Relaxed structures: P63/mmc MoSe2(0001) on I4/mmm Ba2SnO4(001)

9 cells of MoSe2(0001) on 5 of Ba2SnO4(001), with [1-100] along [1-10]; the film is strained by +2.2% and −1.6% in the plane and +0.2% along its normal. The learned potential PET-MAD placed the film on the substrate, for up to three pairs of terminations. DFT then relaxed up to 6 Å on each side of the interface, with the rest of the substrate held and the rest of the film rigid, and the same atoms of each slab alone.

The interface (30 Ba, 36 Mo, 60 O, 72 Se and 15 Sn atoms), relaxed in r2SCAN+rVV10:
213
Lattice="4.1438 4.1438 0 -12.4314 8.2876 0 0 0 57.6" pbc="T T F"
O -0.004 0.004 7.014
O -4.148 4.147 7.014
O -0.004 4.147 7.014
O -8.292 8.291 7.014
O -4.148 8.291 7.014
Ba -2.071 2.072 7.111
Ba 2.072 2.072 7.111
Ba -6.215 6.216 7.111
Ba -2.071 6.216 7.111
Ba -6.215 10.36 7.111
O -0.002 2.074 9.056
Sn -4.148 4.145 9.053
O -2.075 4.144 9.055
Sn -0.004 4.145 9.053
O 2.069 4.144 9.055
Sn 4.14 4.145 9.053
O -8.29 6.217 9.056
O -4.146 6.217 9.056
O -0.002 6.217 9.056
O -10.362 8.288 9.055
Sn -8.291 8.289 9.053
O -6.219 8.288 9.055
Sn -4.148 8.289 9.053
O -2.075 8.288 9.055
O -8.29 10.361 9.056
Ba -2.076 2.071 10.998
Ba 2.067 2.071 10.998
Ba -6.22 6.215 10.998
Ba -2.076 6.215 10.998
Ba -6.22 10.359 10.998
O -0.001 0.005 11.122
O -4.145 4.149 11.122
O -0.001 4.149 11.122
O -8.288 8.293 11.122
O -4.145 8.293 11.122
O -2.072 2.072 13.618
O 2.072 2.072 13.618
O -6.216 6.216 13.618
O -2.072 6.216 13.618
O -6.216 10.36 13.618
Ba 0 0 13.743
Ba -4.144 4.144 13.743
Ba 0 4.144 13.743
Ba -8.288 8.288 13.743
Ba -4.144 8.288 13.743
Sn -2.072 2.072 15.689
O 0 2.072 15.689
Sn 2.072 2.072 15.689
O -6.216 4.144 15.689
O -2.072 4.144 15.689
O 2.072 4.144 15.689
O -8.288 6.216 15.689
Sn -6.216 6.216 15.689
O -4.144 6.216 15.689
Sn -2.072 6.216 15.689
O 0 6.216 15.689
O -10.36 8.288 15.689
O -6.216 8.288 15.689
O -8.288 10.36 15.689
Sn -6.216 10.36 15.689
Ba 0 0 17.636
Ba -4.144 4.144 17.636
Ba 0 4.144 17.636
Ba -8.288 8.288 17.636
Ba -4.144 8.288 17.636
O -2.072 2.072 17.76
O 2.072 2.072 17.76
O -6.216 6.216 17.76
O -2.072 6.216 17.76
O -6.216 10.36 17.76
O -4.149 4.14 20.268
O 4.138 4.138 20.269
O 0.012 4.152 20.268
O -8.281 8.293 20.268
O -4.14 8.29 20.269
Ba -2.071 2.07 20.39
Ba 2.075 2.074 20.389
Ba -6.214 6.216 20.39
Ba -2.07 6.218 20.389
Ba -6.214 10.36 20.39
Sn 0.002 0 22.341
O 0.003 2.074 22.325
O -6.213 4.146 22.344
Sn -4.142 4.144 22.34
O -2.069 4.144 22.323
Sn 0.004 4.146 22.34
O -8.286 6.217 22.335
O -4.14 6.217 22.332
O 0.002 6.217 22.346
O -10.357 8.289 22.327
Sn -8.285 8.29 22.34
O -6.213 8.288 22.339
Sn -4.141 8.289 22.341
O -8.284 10.361 22.346
O 2.074 4.145 22.351
Ba -2.056 2.089 24.282
Ba 2.062 2.062 24.278
Ba -6.212 6.222 24.28
Ba -2.078 6.206 24.278
Ba -6.206 10.368 24.281
O -0.017 4.129 24.383
O -4.125 4.156 24.383
O -12.411 8.305 24.383
O -8.292 8.281 24.384
O -4.144 8.288 24.384
Se 0.069 2.012 27.496
Se -2.241 4.32 27.497
Se 0.978 5.232 27.505
Se -7.767 5.695 27.501
Se -4.528 6.619 27.5
Se -1.313 7.554 27.504
Se -10.066 8.012 27.497
Se -6.846 8.916 27.502
Se -9.132 11.231 27.504
Mo -1.783 2.469 29.152
Mo 1.439 3.387 29.154
Mo -4.086 4.77 29.156
Mo -0.867 5.693 29.154
Mo -6.386 7.071 29.154
Mo -3.167 7.994 29.156
Mo -11.914 8.455 29.156
Mo -8.691 9.374 29.154
Mo -5.47 10.299 29.153
Se 0.065 2.018 30.807
Se -2.234 4.318 30.807
Se 0.987 5.241 30.805
Se -7.763 5.703 30.806
Se -4.538 6.621 30.809
Se -1.316 7.543 30.809
Se -10.063 8.003 30.808
Se -6.839 8.922 30.805
Se -9.142 11.225 30.808
Se -1.807 2.448 34.041
Se 1.416 3.368 34.041
Se -4.109 4.75 34.041
Se -0.886 5.67 34.041
Se -6.411 7.052 34.041
Se -3.188 7.973 34.041
Se -11.936 8.433 34.041
Se -8.713 9.354 34.041
Se -5.49 10.275 34.041
Mo 0.046 1.997 35.698
Mo -2.256 4.299 35.698
Mo 0.966 5.22 35.698
Mo -7.782 5.68 35.698
Mo -4.559 6.601 35.698
Mo -1.336 7.522 35.698
Mo -10.084 7.983 35.698
Mo -6.861 8.903 35.698
Mo -9.163 11.206 35.698
Se -1.807 2.447 37.356
Se 1.416 3.368 37.356
Se -4.109 4.749 37.356
Se -0.886 5.67 37.356
Se -6.411 7.051 37.356
Se -3.188 7.972 37.356
Se -11.936 8.432 37.356
Se -8.713 9.353 37.356
Se -5.49 10.274 37.356
Se 0.046 1.996 40.619
Se -2.256 4.299 40.619
Se 0.967 5.22 40.619
Se -7.781 5.68 40.619
Se -4.558 6.601 40.619
Se -1.335 7.522 40.619
Se -10.083 7.982 40.619
Se -6.86 8.903 40.619
Se -9.162 11.205 40.619
Mo -1.806 2.447 42.276
Mo 1.417 3.368 42.276
Mo -4.108 4.749 42.276
Mo -0.885 5.67 42.276
Mo -6.41 7.051 42.276
Mo -3.187 7.972 42.276
Mo -11.935 8.433 42.276
Mo -8.712 9.354 42.276
Mo -5.489 10.274 42.276
Se 0.048 1.996 43.933
Se -2.254 4.298 43.933
Se 0.969 5.219 43.933
Se -7.779 5.68 43.933
Se -4.556 6.601 43.933
Se -1.333 7.521 43.933
Se -10.082 7.982 43.933
Se -6.859 8.903 43.933
Se -9.161 11.205 43.933
Se -1.823 2.434 47.215
Se 1.4 3.355 47.215
Se -4.125 4.736 47.215
Se -0.902 5.657 47.215
Se -6.427 7.038 47.215
Se -3.205 7.959 47.215
Se -11.953 8.42 47.215
Se -8.73 9.341 47.215
Se -5.507 10.261 47.215
Mo 0.03 1.984 48.862
Mo -2.272 4.287 48.862
Mo 0.951 5.207 48.862
Mo -7.798 5.668 48.862
Mo -4.575 6.589 48.862
Mo -1.352 7.509 48.862
Mo -10.1 7.97 48.862
Mo -6.877 8.891 48.862
Mo -9.179 11.193 48.862
Se -1.821 2.434 50.514
Se 1.402 3.355 50.514
Se -4.123 4.737 50.514
Se -0.9 5.657 50.514
Se -6.425 7.039 50.514
Se -3.202 7.96 50.514
Se -11.95 8.42 50.514
Se -8.727 9.341 50.514
Se -5.505 10.262 50.514

The strained slab of P63/mmc MoSe2(0001) alone (36 Mo and 72 Se atoms), relaxed in r2SCAN+rVV10:
108
Lattice="4.1438 4.1438 0 -12.4314 8.2876 0 0 0 38.4" pbc="T T F"
Se 0.074 2.026 7.685
Se -2.228 4.328 7.685
Se 0.995 5.249 7.685
Se -7.753 5.709 7.685
Se -4.53 6.63 7.685
Se -1.307 7.551 7.685
Se -10.055 8.012 7.685
Se -6.832 8.932 7.685
Se -9.134 11.235 7.685
Mo -1.776 2.478 9.337
Mo 1.447 3.399 9.337
Mo -4.079 4.78 9.337
Mo -0.856 5.701 9.337
Mo -6.381 7.082 9.337
Mo -3.158 8.003 9.337
Mo -11.905 8.463 9.337
Mo -8.683 9.384 9.337
Mo -5.46 10.305 9.337
Se 0.074 2.026 10.991
Se -2.228 4.328 10.991
Se 0.995 5.249 10.991
Se -7.753 5.709 10.991
Se -4.53 6.63 10.991
Se -1.308 7.551 10.991
Se -10.055 8.011 10.991
Se -6.832 8.932 10.991
Se -9.134 11.235 10.991
Se -1.802 2.453 14.258
Se 1.421 3.374 14.258
Se -4.105 4.755 14.258
Se -0.882 5.676 14.258
Se -6.407 7.058 14.258
Se -3.184 7.978 14.258
Se -11.932 8.439 14.258
Se -8.709 9.36 14.258
Se -5.486 10.28 14.258
Mo 0.05 2.003 15.915
Mo -2.252 4.305 15.915
Mo 0.971 5.226 15.915
Mo -7.777 5.686 15.915
Mo -4.554 6.607 15.915
Mo -1.331 7.528 15.915
Mo -10.079 7.988 15.915
Mo -6.856 8.909 15.915
Mo -9.159 11.211 15.915
Se -1.803 2.453 17.573
Se 1.42 3.374 17.573
Se -4.105 4.755 17.573
Se -0.882 5.676 17.573
Se -6.407 7.057 17.573
Se -3.184 7.978 17.573
Se -11.932 8.438 17.573
Se -8.709 9.359 17.573
Se -5.486 10.28 17.573
Se 0.051 2.002 20.836
Se -2.251 4.304 20.836
Se 0.972 5.225 20.836
Se -7.777 5.686 20.836
Se -4.553 6.606 20.836
Se -1.331 7.527 20.836
Se -10.079 7.988 20.836
Se -6.856 8.909 20.836
Se -9.158 11.211 20.836
Mo -1.802 2.453 22.493
Mo 1.421 3.374 22.493
Mo -4.104 4.755 22.493
Mo -0.881 5.676 22.493
Mo -6.406 7.057 22.493
Mo -3.183 7.978 22.493
Mo -11.931 8.438 22.493
Mo -8.708 9.359 22.493
Mo -5.485 10.28 22.493
Se 0.052 2.002 24.149
Se -2.25 4.304 24.149
Se 0.973 5.225 24.149
Se -7.775 5.686 24.149
Se -4.552 6.606 24.149
Se -1.329 7.527 24.149
Se -10.077 7.988 24.149
Se -6.854 8.908 24.149
Se -9.156 11.21 24.149
Se -1.819 2.44 27.432
Se 1.404 3.361 27.432
Se -4.121 4.742 27.432
Se -0.898 5.663 27.432
Se -6.423 7.044 27.432
Se -3.2 7.965 27.432
Se -11.948 8.425 27.432
Se -8.725 9.346 27.432
Se -5.502 10.267 27.432
Mo 0.034 1.99 29.078
Mo -2.268 4.292 29.078
Mo 0.955 5.213 29.078
Mo -7.793 5.673 29.078
Mo -4.57 6.594 29.078
Mo -1.348 7.515 29.078
Mo -10.095 7.976 29.078
Mo -6.873 8.896 29.078
Mo -9.175 11.199 29.078
Se -1.817 2.44 30.731
Se 1.406 3.361 30.731
Se -4.119 4.742 30.731
Se -0.896 5.663 30.731
Se -6.421 7.044 30.731
Se -3.198 7.965 30.731
Se -11.946 8.426 30.731
Se -8.723 9.347 30.731
Se -5.5 10.267 30.731
